Relaxed point defects in HgMo2Te4 (P-3m1)

Each is one defect in a periodic cell, named by the atoms that it adds and removes. Nearby atoms may have rearranged, and its site needn't be the most stable one. Unless it was free, the lattice is the bulk crystal's, which may come from another functional.

One interstitial Mo atom (Hg9Mo19Te36, charge +2), relaxed in r2SCAN+rVV10:
64
Lattice="10.6014 0 0 5.3007 9.1811 0 0 0 17.0822" pbc="T T T"
Hg 0.018 0.016 0.025
Hg 3.53 0.002 0.017
Hg 12.365 3.067 0.019
Hg 5.266 3.042 0.113
Te 12.291 7.106 3.035
Te 10.602 4.219 3.064
Te 8.933 7.094 3.059
Te 5.316 1.023 3.237
Te 1.809 1.06 3.222
Te 8.806 1.069 3.215
Te 3.534 4.111 3.221
Te 7.085 4.106 3.18
Te 5.314 7.11 3.217
Mo 10.593 0.005 5.023
Mo 3.568 2.081 5.009
Mo 7.048 2.11 5.01
Mo 10.602 2.474 5.008
Mo 5.33 5.06 5.011
Mo 8.845 5.124 5.009
Mo 12.325 5.168 5.005
Mo 7.433 7.96 5.008
Mo 13.765 7.958 5.005
Mo 10.623 8.081 5.004
Te 5.314 1.013 6.781
Te 1.813 1.061 6.805
Te 8.798 1.068 6.813
Te 3.526 4.111 6.798
Te 7.087 4.105 6.846
Te 5.312 7.103 6.812
Te 10.602 4.218 6.949
Te 8.934 7.092 6.954
Te 12.29 7.103 6.97
Te 3.528 2.022 10.305
Te 7.059 2.021 10.307
Te 10.595 2.02 10.31
Te 5.293 5.081 10.308
Te 8.826 5.081 10.325
Te 12.366 5.082 10.324
Te 7.06 8.143 10.312
Te 10.597 8.146 10.324
Te 14.132 8.144 10.316
Mo 1.766 1.008 12.105
Mo 5.296 1.013 12.107
Mo 8.83 1.011 12.107
Mo 3.535 4.061 12.106
Mo 7.059 4.062 12.104
Mo 10.6 4.062 12.109
Mo 5.301 7.122 12.108
Mo 8.829 7.13 12.11
Mo 12.37 7.129 12.112
Te 3.526 2.023 13.905
Te 7.057 2.025 13.903
Te 10.595 2.021 13.903
Te 5.293 5.077 13.902
Te 8.822 5.079 13.896
Te 12.364 5.079 13.899
Te 7.059 8.146 13.903
Te 10.593 8.149 13.9
Te 14.133 8.146 13.9
Hg 10.593 6.122 16.934
Hg 3.564 6.162 17.049
Hg 7.124 0.018 17.064
Hg 8.815 3.064 17.068
Hg 7.054 6.114 17.05

One interstitial Mo atom (Hg9Mo19Te36, charge +4), relaxed in r2SCAN+rVV10:
64
Lattice="10.6014 0 0 5.3007 9.1811 0 0 0 17.0822" pbc="T T T"
Hg 8.12 0.025 0.022
Hg 12.108 2.74 0.011
Hg 4.322 6.864 0.009
Hg 8.594 8.905 0.07
Mo 3.753 2.066 1.521
Te 7.24 4.084 3.149
Te 1.881 0.994 3.2
Te 5.518 0.998 3.227
Te 9.014 1.044 3.221
Te 3.703 4.138 3.22
Te 10.766 4.098 3.201
Te 5.489 7.148 3.223
Te 9.014 7.13 3.197
Te 12.55 7.151 3.197
Mo 3.677 2.026 4.93
Mo 7.231 2.092 4.989
Mo 10.777 2.07 4.999
Mo 5.508 5.072 4.986
Mo 8.977 5.087 4.979
Mo 12.502 5.108 4.995
Mo 10.756 8.126 4.993
Mo 7.266 8.155 4.997
Mo 14.292 8.158 4.995
Te 1.944 1.027 6.791
Te 5.45 1.025 6.763
Te 8.995 1.032 6.79
Te 3.697 4.064 6.763
Te 7.234 4.085 6.82
Te 10.755 4.092 6.811
Te 5.471 7.132 6.788
Te 9.001 7.127 6.81
Te 12.537 7.144 6.817
Te 3.457 1.897 10.306
Te 6.994 1.893 10.316
Te 10.511 1.891 10.312
Te 5.22 4.959 10.319
Te 8.759 4.96 10.322
Te 12.285 4.957 10.314
Te 6.975 8.014 10.306
Te 10.523 8.016 10.313
Te 14.05 8.015 10.328
Mo 1.683 0.877 12.1
Mo 5.22 0.878 12.109
Mo 8.754 0.875 12.13
Mo 3.447 3.935 12.111
Mo 6.986 3.933 12.114
Mo 10.53 3.928 12.117
Mo 5.218 7.002 12.127
Mo 8.746 7.017 12.11
Mo 12.278 6.992 12.125
Te 3.432 1.88 13.882
Te 6.967 1.89 13.902
Te 10.527 1.879 13.917
Te 5.205 4.935 13.894
Te 12.278 4.935 13.92
Te 8.747 4.961 13.876
Te 6.975 8.034 13.91
Te 10.496 8.02 13.914
Te 14.035 8.003 13.899
Hg 5.898 1.635 16.829
Hg 4.461 4.107 16.805
Hg 9.38 3.672 17.01
Hg 7.681 6.158 17.018
Hg 11.319 6.468 17.042

One interstitial Mo atom (Hg9Mo19Te36, charge -2), loosely relaxed in r2SCAN+rVV10:
64
Lattice="10.6014 0 0 5.3007 9.1811 0 0 0 17.0822" pbc="T T T"
Hg 0.023 0.009 0.039
Hg 5.271 3.061 0.036
Te 10.566 4.215 3.05
Te 5.148 7.071 3.092
Te 8.882 7.128 3.113
Te 12.213 7.114 3.061
Te 5.299 1.028 3.183
Te 8.77 1.038 3.153
Te 1.801 1.103 3.178
Te 3.493 4.11 3.231
Te 7.096 4.134 3.207
Mo 5.358 9.119 4.824
Mo 3.591 2.066 4.998
Mo 7.02 2.079 4.967
Mo 10.612 2.447 4.958
Mo 5.309 5.081 4.975
Mo 8.929 5.152 5.033
Mo 12.23 5.155 5
Mo 13.77 7.892 4.979
Mo 10.598 8.125 5.026
Mo 7.511 8.005 5.14
Te 8.831 0.997 6.677
Te 1.794 1.064 6.735
Te 5.327 7.12 6.726
Te 5.324 1.041 6.816
Te 3.515 4.113 6.78
Te 7.087 4.096 6.786
Te 10.591 4.145 6.936
Te 12.27 7.091 6.95
Te 8.984 7.046 7.021
Te 3.534 2.034 10.257
Te 7.071 2.032 10.274
Te 10.607 2.032 10.28
Te 5.303 5.09 10.277
Te 8.837 5.086 10.294
Te 12.379 5.086 10.294
Te 7.075 8.155 10.278
Te 10.611 8.164 10.298
Te 14.136 8.152 10.278
Mo 1.781 1.021 12.08
Mo 5.292 1.036 12.079
Mo 8.84 1.008 12.08
Mo 3.544 4.052 12.08
Mo 7.073 4.069 12.08
Mo 10.606 4.07 12.087
Mo 5.303 7.14 12.078
Mo 8.84 7.133 12.083
Mo 12.385 7.135 12.087
Te 3.533 2.032 13.89
Te 7.067 2.027 13.877
Te 10.603 2.026 13.877
Te 5.3 5.09 13.875
Te 8.833 5.089 13.873
Te 12.376 5.084 13.879
Te 7.069 8.153 13.871
Te 10.605 8.161 13.87
Te 14.14 8.151 13.88
Hg 10.579 6.117 16.925
Hg 8.837 3.072 17.046
Hg 7.073 6.135 17.026
Hg 14.136 6.127 17.034
Hg 3.561 0.011 17.071
Hg 7.103 0.002 17.069
Hg 1.772 3.071 17.08

One interstitial Mo atom (Hg9Mo19Te36, charge -4), relaxed in r2SCAN+rVV10:
64
Lattice="10.6014 0 0 5.3007 9.1811 0 0 0 17.0822" pbc="T T T"
Hg 0.011 0.007 0.028
Hg 3.534 0.036 0.024
Hg 7.057 0.009 0.019
Hg 1.802 3.039 0.018
Hg 5.278 3.048 0.018
Hg 3.534 6.104 0.016
Te 7.105 4.11 3.049
Te 1.793 1.043 3.114
Te 5.277 1.048 3.129
Te 8.836 1.023 3.077
Te 3.539 4.056 3.127
Te 10.593 4.103 3.053
Te 8.844 7.139 3.057
Te 5.293 7.151 3.077
Te 12.382 7.155 3.071
Mo 10.584 2.101 4.842
Mo 7.097 8.125 4.841
Mo 3.52 2.038 4.928
Mo 7.093 2.111 4.85
Mo 5.365 5.096 4.85
Mo 8.845 5.114 4.877
Mo 12.327 5.108 4.85
Mo 10.587 8.13 4.851
Mo 14.121 8.16 4.892
Te 8.843 1.053 6.649
Te 5.426 0.99 6.717
Te 7.086 4.099 6.697
Te 10.615 4.085 6.692
Te 3.559 4.215 6.71
Te 5.321 7.143 6.651
Te 12.358 7.141 6.668
Te 8.838 7.164 6.688
Te 1.633 0.955 6.76
Mo 3.533 2.051 8.012
Te 7.036 2.025 10.348
Te 10.623 2.004 10.341
Te 7.051 8.184 10.346
Te 5.281 5.066 10.353
Te 8.849 5.102 10.442
Te 12.385 5.08 10.356
Te 14.13 8.15 10.442
Te 10.605 8.17 10.353
Te 3.522 2.021 10.562
Mo 1.655 0.95 12.24
Mo 5.403 0.942 12.236
Mo 8.828 1.096 12.188
Mo 7.008 4.033 12.172
Mo 10.686 4.003 12.181
Mo 3.528 4.192 12.238
Mo 5.366 7.085 12.191
Mo 12.294 7.089 12.197
Mo 8.824 7.247 12.182
Te 3.529 2.025 13.942
Te 8.839 5.095 13.89
Te 14.129 8.149 13.913
Te 7.081 2.05 14.027
Te 10.574 2.027 14.038
Te 5.327 5.092 14.026
Te 12.34 5.098 14.031
Te 7.049 8.131 14.035
Te 10.6 8.125 14.034
Hg 8.824 3.053 17.073
Hg 7.066 6.112 17.075
Hg 10.583 6.11 17.078

One interstitial Mo atom (Hg9Mo19Te36, charge +1, atomic moments summing to 0.9 μB), relaxed in r2SCAN+rVV10:
64
Lattice="10.6014 0 0 5.3007 9.1811 0 0 0 17.0822" pbc="T T T"
Hg 0.015 0.013 0.028
Hg 3.533 0.003 0.011
Hg 12.363 3.068 0.014
Hg 5.26 3.042 0.061
Te 12.279 7.102 3.042
Te 10.608 4.217 3.065
Te 8.935 7.106 3.059
Te 5.316 1.024 3.231
Te 1.807 1.061 3.236
Te 8.802 1.068 3.221
Te 3.533 4.114 3.221
Te 7.101 4.117 3.199
Te 5.309 7.108 3.222
Mo 3.574 2.085 5.008
Mo 7.046 2.109 5.01
Mo 10.594 2.468 5.006
Mo 5.328 5.062 5.011
Mo 8.898 5.156 5.008
Mo 12.305 5.164 5.005
Mo 7.426 7.956 5.01
Mo 13.754 7.953 5.008
Mo 10.609 8.077 5.005
Mo 15.884 9.179 5.018
Te 5.313 1.017 6.786
Te 1.811 1.062 6.787
Te 8.794 1.064 6.804
Te 3.526 4.111 6.799
Te 7.102 4.116 6.826
Te 5.306 7.102 6.805
Te 10.607 4.213 6.948
Te 8.938 7.101 6.956
Te 12.277 7.098 6.969
Te 3.529 2.02 10.308
Te 7.06 2.021 10.309
Te 10.596 2.02 10.313
Te 5.295 5.079 10.31
Te 8.827 5.08 10.326
Te 12.368 5.081 10.326
Te 7.062 8.141 10.314
Te 10.599 8.146 10.328
Te 14.132 8.142 10.318
Mo 1.766 1.006 12.108
Mo 5.297 1.012 12.11
Mo 8.83 1.01 12.109
Mo 3.536 4.06 12.109
Mo 7.06 4.061 12.108
Mo 10.601 4.063 12.113
Mo 5.301 7.121 12.11
Mo 8.831 7.128 12.114
Mo 12.37 7.127 12.116
Te 3.526 2.021 13.907
Te 7.058 2.023 13.905
Te 10.595 2.02 13.904
Te 5.293 5.077 13.905
Te 8.823 5.078 13.899
Te 12.366 5.078 13.902
Te 7.059 8.144 13.904
Te 10.594 8.148 13.903
Te 14.134 8.146 13.902
Hg 10.592 6.123 16.941
Hg 7.055 6.114 17.047
Hg 3.566 6.156 17.048
Hg 7.121 0.024 17.061
Hg 8.813 3.065 17.061

One interstitial Mo atom (Hg9Mo19Te36, charge +3, atomic moments summing to 1 μB), relaxed in r2SCAN+rVV10:
64
Lattice="10.6014 0 0 5.3007 9.1811 0 0 0 17.0822" pbc="T T T"
Hg 4.369 6.884 0.038
Hg 8.546 8.858 0.002
Hg 8.154 0.023 0.053
Mo 3.735 2.049 1.334
Te 1.905 1.005 3.213
Te 5.451 1.016 3.227
Te 9 1.04 3.242
Te 3.688 4.065 3.223
Te 7.224 4.071 3.17
Te 10.759 4.085 3.219
Te 8.998 7.122 3.211
Te 12.529 7.138 3.227
Te 5.481 7.131 3.253
Mo 3.664 2.017 5.034
Mo 7.205 2.078 5.006
Mo 10.772 2.054 5.02
Mo 5.486 5.048 5.006
Mo 8.965 5.076 4.996
Mo 12.5 5.085 5.014
Mo 10.734 8.13 5.011
Mo 7.256 8.153 5.019
Mo 14.28 8.151 5.011
Te 1.913 1.007 6.835
Te 5.452 1.011 6.803
Te 8.98 1.024 6.802
Te 3.687 4.07 6.807
Te 7.219 4.071 6.833
Te 10.744 4.079 6.823
Te 5.46 7.12 6.797
Te 8.988 7.117 6.824
Te 12.518 7.134 6.818
Te 3.472 1.911 10.293
Te 7.012 1.909 10.305
Te 10.531 1.907 10.301
Te 5.24 4.974 10.308
Te 8.781 4.975 10.311
Te 12.301 4.97 10.304
Te 6.997 8.028 10.297
Te 10.539 8.029 10.302
Te 14.067 8.027 10.311
Mo 1.701 0.89 12.09
Mo 5.238 0.892 12.094
Mo 8.776 0.886 12.111
Mo 3.465 3.949 12.096
Mo 10.547 3.942 12.107
Mo 7.011 3.952 12.1
Mo 5.236 7.022 12.11
Mo 8.766 7.028 12.101
Mo 12.298 7.006 12.11
Te 3.455 1.899 13.867
Te 6.993 1.908 13.877
Te 10.545 1.891 13.901
Te 5.227 4.96 13.87
Te 8.769 4.975 13.872
Te 12.298 4.953 13.905
Te 6.994 8.045 13.899
Te 10.52 8.037 13.899
Te 14.054 8.019 13.887
Hg 5.942 1.63 16.8
Hg 4.524 4.133 16.783
Hg 12.055 2.721 17.011
Hg 9.308 3.66 17.056
Hg 7.561 6.116 17.057
Hg 11.296 6.468 17.058

One interstitial Mo atom (Hg9Mo19Te36, charge -1, atomic moments summing to 0.9 μB), loosely relaxed in r2SCAN+rVV10:
64
Lattice="10.6014 0 0 5.3007 9.1811 0 0 0 17.0822" pbc="T T T"
Hg 0.028 0.005 0.025
Hg 5.235 3.055 0.029
Te 10.612 4.205 3.029
Te 8.94 7.127 3.029
Te 12.236 7.103 3.018
Te 1.775 1.064 3.234
Te 5.31 1.053 3.176
Te 8.816 1.088 3.198
Te 3.525 4.118 3.2
Te 7.117 4.134 3.216
Te 5.319 7.102 3.188
Mo 3.589 2.086 4.982
Mo 7.034 2.08 4.982
Mo 10.554 2.47 4.979
Mo 5.304 5.09 4.986
Mo 12.259 5.132 4.98
Mo 8.983 5.196 4.982
Mo 7.406 7.893 4.986
Mo 13.713 7.88 4.985
Mo 10.567 8.136 4.98
Mo 15.834 9.122 4.975
Te 1.775 1.061 6.726
Te 5.308 1.047 6.789
Te 8.817 1.084 6.759
Te 3.519 4.116 6.772
Te 7.12 4.131 6.758
Te 5.318 7.103 6.777
Te 10.611 4.199 6.93
Te 8.943 7.122 6.935
Te 12.232 7.098 6.944
Te 3.537 2.024 10.277
Te 7.067 2.025 10.277
Te 10.603 2.021 10.287
Te 5.306 5.075 10.279
Te 8.835 5.08 10.298
Te 12.378 5.082 10.297
Te 7.07 8.141 10.288
Te 10.608 8.148 10.3
Te 14.142 8.143 10.294
Mo 1.774 1.006 12.084
Mo 5.304 1.014 12.083
Mo 8.835 1.013 12.086
Mo 3.545 4.059 12.083
Mo 7.069 4.06 12.086
Mo 10.61 4.063 12.088
Mo 5.312 7.115 12.085
Mo 8.839 7.128 12.089
Mo 12.377 7.126 12.092
Te 3.536 2.023 13.881
Te 7.063 2.023 13.884
Te 10.603 2.019 13.879
Te 5.302 5.074 13.883
Te 8.834 5.079 13.874
Te 12.375 5.078 13.878
Te 7.067 8.143 13.878
Te 10.604 8.149 13.877
Te 14.144 8.144 13.877
Hg 10.576 6.12 16.917
Hg 8.82 3.072 17.044
Hg 7.091 6.131 17.033
Hg 3.573 0.016 17.069
Hg 7.112 0.03 17.054
Hg 12.37 3.068 17.077
Hg 3.538 6.104 17.051

One interstitial Mo atom (Hg9Mo19Te36, charge -3, atomic moments summing to 0.8 μB), relaxed in r2SCAN+rVV10:
64
Lattice="10.6014 0 0 5.3007 9.1811 0 0 0 17.0822" pbc="T T T"
Hg 0.007 0.004 0.013
Hg 3.537 0.038 0.015
Hg 7.064 0.004 0.007
Hg 1.808 3.04 0.013
Hg 5.277 3.047 0.02
Hg 8.829 3.063 0
Hg 3.533 6.111 0.004
Te 1.784 1.039 3.114
Te 5.296 1.041 3.124
Te 8.83 1.023 3.086
Te 3.54 4.082 3.125
Te 7.108 4.113 3.061
Te 10.599 4.107 3.075
Te 5.293 7.15 3.082
Te 8.846 7.142 3.074
Te 12.386 7.162 3.062
Mo 3.53 2.046 4.896
Mo 7.087 2.109 4.864
Mo 10.58 2.081 4.857
Mo 5.363 5.1 4.862
Mo 8.843 5.115 4.892
Mo 12.339 5.14 4.865
Mo 7.084 8.133 4.853
Mo 10.612 8.128 4.862
Mo 14.115 8.153 4.896
Te 1.669 0.976 6.707
Te 5.411 0.984 6.708
Te 8.833 1.046 6.662
Te 7.08 4.098 6.711
Te 10.623 4.086 6.69
Te 3.547 4.212 6.701
Te 5.317 7.142 6.665
Te 8.841 7.172 6.689
Te 12.365 7.15 6.699
Mo 3.531 2.053 8.031
Te 7.035 2.019 10.344
Te 10.619 2.001 10.338
Te 5.279 5.066 10.348
Te 12.384 5.078 10.347
Te 7.048 8.177 10.342
Te 10.606 8.165 10.347
Te 8.843 5.096 10.441
Te 14.127 8.147 10.447
Te 3.524 2.023 10.586
Mo 1.651 0.943 12.235
Mo 5.407 0.939 12.233
Mo 8.825 1.105 12.184
Mo 6.996 4.024 12.169
Mo 10.689 3.999 12.174
Mo 3.527 4.198 12.236
Mo 5.373 7.076 12.186
Mo 12.287 7.079 12.191
Mo 8.82 7.247 12.175
Te 3.527 2.023 13.936
Te 8.835 5.091 13.88
Te 14.126 8.146 13.898
Te 7.077 2.046 14.026
Te 10.575 2.028 14.031
Te 5.326 5.088 14.027
Te 12.337 5.096 14.03
Te 7.05 8.127 14.03
Te 10.598 8.119 14.029
Hg 7.076 6.112 17.079
Hg 10.572 6.104 17.076

One interstitial Te atom (Hg9Mo18Te37, charge +2), loosely relaxed in r2SCAN+rVV10:
64
Lattice="10.6014 0 0 5.3007 9.1811 0 0 0 17.0822" pbc="T T T"
Hg 8.543 4.25 0.03
Hg 7.109 6.585 0.026
Hg 6.975 0.31 0.137
Hg 2.331 3.572 0.051
Hg 12.137 6.254 0.06
Te 5.188 8.581 0.504
Te 1.859 0.914 3.292
Te 5.359 0.919 3.295
Te 8.895 0.906 3.295
Te 3.595 3.971 3.286
Te 7.136 3.955 3.278
Te 10.676 3.983 3.281
Te 8.9 7.029 3.273
Te 12.451 7.036 3.297
Te 5.342 6.999 3.356
Mo 3.582 1.936 5.087
Mo 7.136 1.927 5.079
Mo 10.673 1.909 5.058
Mo 5.366 4.934 5.091
Mo 8.882 4.985 5.067
Mo 12.441 4.995 5.076
Mo 10.667 8.036 5.067
Mo 7.147 8.052 5.067
Mo 14.183 8.063 5.089
Te 1.826 0.902 6.881
Te 5.367 0.906 6.869
Te 8.909 0.919 6.883
Te 3.592 3.969 6.894
Te 7.144 3.957 6.888
Te 10.665 3.962 6.853
Te 5.374 7.02 6.863
Te 8.902 7.025 6.871
Te 12.428 7.032 6.884
Te 3.616 1.915 10.271
Te 7.148 1.918 10.28
Te 10.678 1.906 10.284
Te 5.377 4.975 10.291
Te 8.909 4.974 10.272
Te 12.452 4.968 10.263
Te 7.135 8.027 10.271
Te 10.682 8.036 10.272
Te 14.212 8.034 10.271
Mo 1.866 0.885 12.068
Mo 5.385 0.905 12.068
Mo 8.902 0.883 12.08
Mo 3.609 3.954 12.078
Mo 7.15 3.957 12.084
Mo 10.689 3.967 12.061
Mo 5.368 7.025 12.083
Mo 8.91 7.021 12.062
Mo 12.46 7.005 12.062
Te 10.684 1.912 13.824
Te 8.921 4.983 13.844
Te 10.685 8.027 13.823
Te 3.615 1.905 13.86
Te 7.145 1.909 13.877
Te 5.371 4.981 13.882
Te 12.443 4.971 13.858
Te 7.141 8.026 13.859
Te 14.195 8.026 13.891
Hg 9.802 7.834 16.913
Hg 2.728 0.78 17.039
Hg 10.184 2.111 16.972
Hg 5.428 3.059 17.039

One interstitial Te atom (Hg9Mo18Te37, charge -2), relaxed in r2SCAN+rVV10:
64
Lattice="10.6014 0 0 5.3007 9.1811 0 0 0 17.0822" pbc="T T T"
Hg 6.839 0.01 0.046
Hg 15.828 9.109 0.045
Hg 5.22 2.972 0.061
Te 8.889 1.662 2.67
Te 5.533 6.799 2.844
Te 7.126 4.182 3
Te 8.94 7.176 3.033
Te 1.982 1.11 3.132
Te 3.522 4.089 3.176
Te 10.755 4.414 3.154
Te 5.471 0.941 3.363
Te 12.572 7.302 3.379
Te 15.348 9.014 4.393
Mo 10.668 2.364 4.827
Mo 7.254 2.297 4.925
Mo 5.314 4.956 4.944
Mo 8.789 5.257 4.943
Mo 7.2 8.007 4.865
Mo 3.674 2.119 4.976
Mo 12.497 5.218 5.087
Mo 10.487 7.886 5.081
Mo 13.133 8.501 5.671
Te 1.812 1.028 6.622
Te 5.639 0.901 6.716
Te 5.066 7.113 6.685
Te 7.072 4.188 6.817
Te 10.592 4.187 6.756
Te 8.974 1.434 6.861
Te 3.612 4.022 6.861
Te 8.668 7.143 6.891
Te 12.109 6.84 7.322
Te 3.54 1.98 10.286
Te 7.082 1.989 10.311
Te 10.609 1.982 10.314
Te 5.311 5.049 10.318
Te 8.837 5.041 10.307
Te 12.384 5.004 10.324
Te 7.053 8.113 10.297
Te 10.606 8.127 10.317
Te 14.138 8.11 10.3
Mo 1.785 0.966 12.102
Mo 5.305 0.988 12.106
Mo 8.842 0.959 12.117
Mo 3.547 4.001 12.112
Mo 7.084 4.021 12.115
Mo 10.606 4.021 12.114
Mo 5.302 7.103 12.114
Mo 8.828 7.096 12.088
Mo 12.383 7.071 12.096
Te 3.535 1.978 13.915
Te 7.072 1.979 13.908
Te 10.611 1.977 13.908
Te 5.306 5.042 13.903
Te 12.376 5.031 13.898
Te 8.845 5.062 13.888
Te 7.073 8.11 13.894
Te 10.602 8.106 13.878
Te 14.122 8.097 13.912
Hg 8.826 3.25 16.844
Hg 7.269 6.137 16.911
Hg 3.467 5.955 17.049
Hg 3.401 0.01 17.076
Hg 12.329 3.03 17.053
Hg 10.853 6.227 17.051

One interstitial Te atom (Hg9Mo18Te37, charge +1, atomic moments summing to 0.6 μB), loosely relaxed in r2SCAN+rVV10:
64
Lattice="10.6014 0 0 5.3007 9.1811 0 0 0 17.0822" pbc="T T T"
Hg 7.269 0.032 0.027
Hg 2.717 0.855 0.007
Hg 5.513 2.511 0.034
Hg 10.094 2.609 0.023
Hg 2.544 3.667 0.116
Hg 8.314 4.615 0.065
Hg 12.19 6.275 0.056
Te 15.713 9.027 0.092
Te 1.849 0.88 3.322
Te 5.356 0.869 3.316
Te 8.872 0.885 3.324
Te 3.609 3.935 3.326
Te 7.122 3.926 3.315
Te 10.679 3.941 3.309
Te 5.355 6.976 3.322
Te 8.894 6.988 3.312
Te 12.433 6.998 3.329
Mo 3.598 1.893 5.117
Mo 7.116 1.895 5.115
Mo 10.659 1.888 5.091
Mo 5.368 4.945 5.117
Mo 8.891 4.943 5.095
Mo 12.435 4.949 5.105
Mo 7.123 8.01 5.095
Mo 10.652 8.007 5.105
Mo 14.197 8.017 5.101
Te 1.824 0.871 6.891
Te 5.361 0.867 6.904
Te 8.899 0.879 6.894
Te 3.6 3.937 6.906
Te 7.135 3.934 6.904
Te 10.665 3.93 6.888
Te 5.365 6.999 6.896
Te 8.89 6.988 6.89
Te 12.432 6.997 6.894
Te 12.463 4.97 10.243
Te 10.692 8.045 10.247
Te 3.63 1.918 10.261
Te 7.169 1.92 10.268
Te 10.69 1.907 10.259
Te 5.393 4.981 10.267
Te 8.917 4.977 10.251
Te 7.149 8.037 10.259
Te 14.232 8.037 10.259
Mo 10.694 3.963 12.031
Mo 8.931 7.024 12.037
Mo 12.46 7.015 12.029
Mo 1.867 0.9 12.052
Mo 5.405 0.906 12.053
Mo 8.932 0.89 12.066
Mo 3.631 3.963 12.054
Mo 7.16 3.965 12.063
Mo 5.39 7.021 12.067
Te 3.63 1.916 13.837
Te 10.701 1.932 13.827
Te 8.938 4.988 13.822
Te 12.451 4.978 13.821
Te 7.17 8.036 13.834
Te 10.699 8.036 13.82
Te 14.202 8.017 13.848
Te 7.167 1.917 13.856
Te 5.385 4.976 13.866
Hg 6.68 6.743 17.017
Hg 9.712 7.75 17.047

One interstitial Te atom (Hg9Mo18Te37, charge -1, atomic moments summing to 0.9 μB), relaxed in r2SCAN+rVV10:
64
Lattice="10.6014 0 0 5.3007 9.1811 0 0 0 17.0822" pbc="T T T"
Hg 6.798 0.017 0.03
Hg 15.852 9.098 0.026
Hg 5.179 2.969 0.07
Te 8.886 1.649 2.695
Te 5.508 6.825 2.826
Te 7.117 4.179 3.024
Te 8.93 7.165 3.03
Te 1.984 1.104 3.132
Te 10.751 4.408 3.146
Te 3.54 4.076 3.194
Te 5.47 0.925 3.355
Te 12.574 7.287 3.369
Te 15.366 9.022 4.407
Mo 10.671 2.377 4.838
Mo 7.241 2.279 4.932
Mo 5.325 4.999 4.934
Mo 8.801 5.239 4.943
Mo 7.193 7.998 4.866
Mo 3.674 2.084 4.979
Mo 12.489 5.202 5.077
Mo 10.486 7.879 5.067
Mo 13.131 8.519 5.647
Te 1.809 1.019 6.626
Te 5.609 0.892 6.716
Te 5.068 7.123 6.695
Te 3.625 4.021 6.834
Te 7.064 4.188 6.807
Te 10.591 4.192 6.77
Te 8.969 1.444 6.87
Te 8.677 7.137 6.887
Te 12.123 6.842 7.295
Te 3.547 1.98 10.295
Te 7.079 1.992 10.317
Te 10.611 1.982 10.315
Te 5.312 5.047 10.316
Te 8.84 5.042 10.308
Te 12.384 5.013 10.335
Te 7.052 8.111 10.304
Te 10.601 8.123 10.318
Te 14.141 8.11 10.31
Mo 1.783 0.972 12.103
Mo 5.308 0.98 12.111
Mo 8.845 0.965 12.117
Mo 3.557 4.008 12.113
Mo 7.083 4.031 12.118
Mo 10.604 4.018 12.113
Mo 5.301 7.09 12.117
Mo 8.832 7.093 12.091
Mo 12.377 7.084 12.1
Te 3.54 1.977 13.909
Te 7.074 1.983 13.91
Te 10.611 1.977 13.906
Te 5.307 5.04 13.911
Te 12.377 5.035 13.892
Te 8.85 5.061 13.891
Te 7.072 8.109 13.892
Te 10.599 8.104 13.886
Te 14.126 8.097 13.911
Hg 8.89 3.295 16.855
Hg 7.287 6.158 16.906
Hg 10.842 6.222 17.02
Hg 3.412 0.019 17.068
Hg 12.301 3.023 17.07
Hg 3.471 5.95 17.056

Hg in place of one Mo atom (Hg10Mo17Te36, charge +2), loosely relaxed in r2SCAN+rVV10:
63
Lattice="10.6014 0 0 5.3007 9.1811 0 0 0 17.0822" pbc="T T T"
Hg 12.299 3.04 0.015
Hg 8.851 3.051 0
Hg 5.257 3.128 0.058
Hg 3.542 6.084 0.062
Hg 7.086 6.14 0.095
Te 5.345 0.975 2.962
Te 8.935 7.216 3.037
Te 12.335 7.225 2.959
Te 1.94 0.927 3.226
Te 8.676 0.93 3.25
Te 3.464 4.052 3.236
Te 7.092 4.098 3.191
Te 10.613 4.303 3.227
Te 5.317 7.168 3.187
Mo 8.78 5.339 4.941
Mo 7.229 8.008 4.948
Mo 3.832 1.937 4.96
Mo 6.807 2.003 4.966
Hg 10.618 2.072 5.005
Mo 5.29 5.11 4.953
Mo 12.433 5.438 4.961
Mo 13.964 7.956 4.967
Mo 10.669 8.214 4.982
Te 2.013 0.913 6.728
Te 8.678 0.934 6.668
Te 3.486 4.063 6.708
Te 7.087 4.109 6.728
Te 10.632 4.389 6.735
Te 5.324 7.155 6.735
Te 8.923 7.202 6.89
Te 5.341 0.981 6.981
Te 12.343 7.219 6.986
Te 3.52 2.015 10.315
Te 7.067 2.017 10.321
Te 10.59 2.013 10.309
Te 5.289 5.074 10.299
Te 8.82 5.075 10.314
Te 12.357 5.074 10.315
Te 7.056 8.131 10.317
Te 10.587 8.134 10.337
Te 14.134 8.142 10.321
Mo 1.761 0.994 12.111
Mo 5.295 1.003 12.112
Mo 8.831 1 12.122
Mo 3.533 4.063 12.107
Mo 7.053 4.067 12.108
Mo 10.591 4.063 12.109
Mo 5.296 7.108 12.109
Mo 8.822 7.115 12.118
Mo 12.365 7.12 12.112
Te 3.522 2.018 13.905
Te 7.052 2.024 13.907
Te 10.593 2.018 13.904
Te 5.288 5.074 13.912
Te 8.817 5.073 13.91
Te 12.359 5.075 13.903
Te 7.051 8.129 13.909
Te 10.588 8.135 13.907
Te 14.129 8.127 13.907
Hg 3.428 0.059 17.013
Hg 7.166 0.054 16.961
Hg 10.605 6.027 17.018
Hg 10.607 0.038 17.066
